Relaxed surfaces of Ag4Li2Te3 (P21/c)

Miller indices refer to the conventional cell with roughly a = 20.8 Å, b = 4.5 Å, c = 9.0 Å, beta = 103.3°. A slab's termination, or an adsorbate's site, needn't be the most stable one. Unless it was free, the lattice is the bulk crystal's, which may come from another functional.

A (101) slab (32 Ag, 16 Li and 24 Te atoms), relaxed in r2SCAN+D4 with the first 45 atoms held:
72
Lattice="4.4333 0 0 0 24.6126 0 0 0 31.6961" pbc="T T F"
Te 1.564 6.035 11.625
Te 1.505 14.544 11.724
Te 1.495 22.676 11.696
Te 3.721 2.196 11.757
Te 3.712 18.677 11.786
Te 3.781 10.706 11.856
Li 1.394 0.659 12.626
Ag 1.677 8.736 12.585
Li 1.398 17.148 12.65
Ag 0.61 4.153 13.509
Ag 3.634 6.719 13.53
Ag 0.695 20.584 13.487
Ag 0.8 12.413 13.607
Ag 3.824 14.98 13.628
Ag 3.739 23.161 13.65
Li 3.035 1.984 14.487
Li 3.039 18.473 14.511
Ag 2.756 10.396 14.552
Te 0.653 8.427 15.281
Te 0.721 0.455 15.351
Te 2.929 4.588 15.413
Te 0.712 16.936 15.38
Te 2.938 21.069 15.441
Te 2.869 13.097 15.512
Ag 0.539 11.128 16.241
Li 0.823 3.051 16.282
Li 0.818 19.539 16.305
Ag 1.522 22.976 17.142
Ag 1.607 6.544 17.165
Ag 3.016 9.111 17.185
Ag 2.911 0.94 17.306
Ag 1.417 14.804 17.263
Ag 2.826 17.371 17.283
Li 3.615 4.376 18.142
Ag 3.894 12.787 18.207
Li 3.611 20.865 18.166
Te 1.564 10.818 18.936
Te 1.495 2.847 19.007
Te 1.505 19.327 19.035
Te 3.721 6.979 19.068
Te 3.712 23.46 19.097
Te 3.781 15.489 19.167
Li 1.394 5.442 19.937
Ag 1.677 13.519 19.896
Li 1.398 21.931 19.961
Li 3.659 13.944 7.058
Te 1.465 12.347 7.709
Te 3.609 16.476 8.142
Li 1.429 14.835 8.912
Ag 3.726 12.627 9.487
Ag 1.394 17.527 9.505
Ag 1.557 11.074 10.197
Li 3.702 15.963 10.818
Ag 1.562 20.072 10.857
Li 3.736 24.222 10.904
Ag 3.91 7.862 11.072
Ag 3.779 1.454 19.933
Ag 3.767 11.385 20.728
Ag 0.534 17.372 20.825
Ag 0.727 8.84 20.881
Ag 3.19 3.87 21.318
Ag 2.704 18.945 21.417
Ag 2.763 15.753 21.683
Li 3.231 6.547 21.775
Te 0.946 5.008 22.648
Te 3.01 9.076 22.82
Te 0.682 13.333 22.751
Ag 2.821 11.693 23.363
Ag 0.648 16.161 23.526
Li 0.825 7.595 23.573
Te 2.878 17.803 23.809
Ag 2.897 14.469 24.153

A (100) slab (16 Ag, 8 Li and 12 Te atoms), relaxed in r2SCAN+D4 with the first 16 atoms held:
36
Lattice="4.4333 0 0 0 8.7365 0 0 0 32.8596" pbc="T T F"
Ag 3.739 2.773 11.967
Ag 2.911 7.141 11.967
Ag 0.695 1.225 14.034
Ag 1.522 5.594 14.034
Te 2.938 3.126 14.698
Te 3.712 7.494 14.698
Li 3.039 0.927 16.361
Li 3.611 5.295 16.361
Li 0.818 3.012 16.451
Li 1.398 7.38 16.451
Te 0.712 0.812 18.123
Te 1.505 5.18 18.123
Ag 2.826 2.643 18.801
Ag 3.824 7.011 18.801
Ag 1.417 1.221 20.938
Ag 0.8 5.589 20.938
Ag 1.367 1.056 7.618
Ag 0.85 5.424 7.618
Te 3.816 3.044 7.686
Te 2.834 7.412 7.686
Li 3.572 0.933 9.531
Li 3.077 5.301 9.531
Li 1.346 3.081 9.615
Li 0.87 7.449 9.615
Te 1.486 0.868 11.306
Te 0.73 5.236 11.306
Te 3.735 3.243 21.411
Te 2.915 7.611 21.411
Ag 3.773 0.889 23.29
Ag 1.44 2.819 23.309
Ag 2.877 5.258 23.29
Ag 0.777 7.187 23.309
Ag 3.558 2.996 25.233
Ag 3.091 7.364 25.233
Te 1.624 0.948 25.434
Te 0.593 5.316 25.434

A (20-1) slab (32 Ag, 16 Li and 24 Te atoms), relaxed in r2SCAN+D4 with the first 26 atoms held:
72
Lattice="4.4333 0 0 0 24.2152 0 0 0 27.9721" pbc="T T F"
Li 1.398 4.045 11.175
Te 0.653 17.587 11.822
Te 0.712 1.483 12.14
Te 0.721 9.55 12.063
Te 3.721 13.543 12.117
Te 3.712 5.476 12.194
Te 3.781 21.655 12.435
Li 3.035 10.981 13.081
Li 3.039 2.922 13.164
Ag 3.016 16.152 13.249
Ag 2.911 7.985 13.33
Ag 2.756 19.082 13.297
Ag 2.826 24.159 13.341
Ag 0.695 4.744 14.642
Ag 0.61 12.785 14.631
Ag 0.539 17.862 14.675
Ag 0.8 20.792 14.723
Li 0.823 9.807 14.808
Li 0.818 1.748 14.891
Te 1.564 15.29 15.537
Te 1.495 7.253 15.778
Te 2.929 11.246 15.832
Te 2.938 3.179 15.909
Te 1.505 23.401 15.856
Te 2.869 19.357 16.15
Li 3.615 8.684 16.797
Li 1.414 14.172 7.217
Li 1.517 6.183 7.264
Ag 0.906 1.288 7.723
Te 3.718 7.6 7.715
Ag 0.958 22.595 7.74
Te 3.599 15.586 7.823
Te 1.637 19.914 8.061
Ag 1.372 17.176 8.272
Te 1.622 3.792 8.433
Te 1.57 11.786 8.433
Te 3.172 24.032 8.543
Ag 1.521 8.943 8.787
Li 3.822 5.228 9.292
Li 3.771 13.299 9.344
Ag 3.696 18.606 9.534
Ag 3.71 21.443 9.619
Ag 3.746 10.536 9.705
Ag 3.723 2.441 9.832
Ag 3.73 7.713 10.488
Ag 2.689 15.815 10.502
Ag 1.508 23.17 10.918
Ag 1.525 20.224 10.966
Li 1.446 12.297 11.147
Li 3.663 0.432 16.825
Ag 3.742 16.72 17.006
Ag 3.725 13.774 17.054
Ag 1.513 5.016 17.484
Ag 0.472 21.13 17.47
Ag 1.507 10.288 18.14
Ag 1.529 2.193 18.267
Ag 1.493 15.501 18.353
Ag 1.479 18.338 18.438
Li 1.554 23.646 18.628
Li 1.605 7.501 18.68
Ag 3.738 3.786 19.186
Te 0.955 12.913 19.429
Te 3.786 0.943 19.539
Te 3.838 8.937 19.539
Ag 3.589 19.769 19.7
Te 3.854 17.03 19.911
Te 1.382 21.358 20.149
Ag 3.123 11.441 20.249
Ag 3.174 14.349 20.233
Te 1.502 5.129 20.257
Li 3.733 6.546 20.708
Li 3.63 22.772 20.755
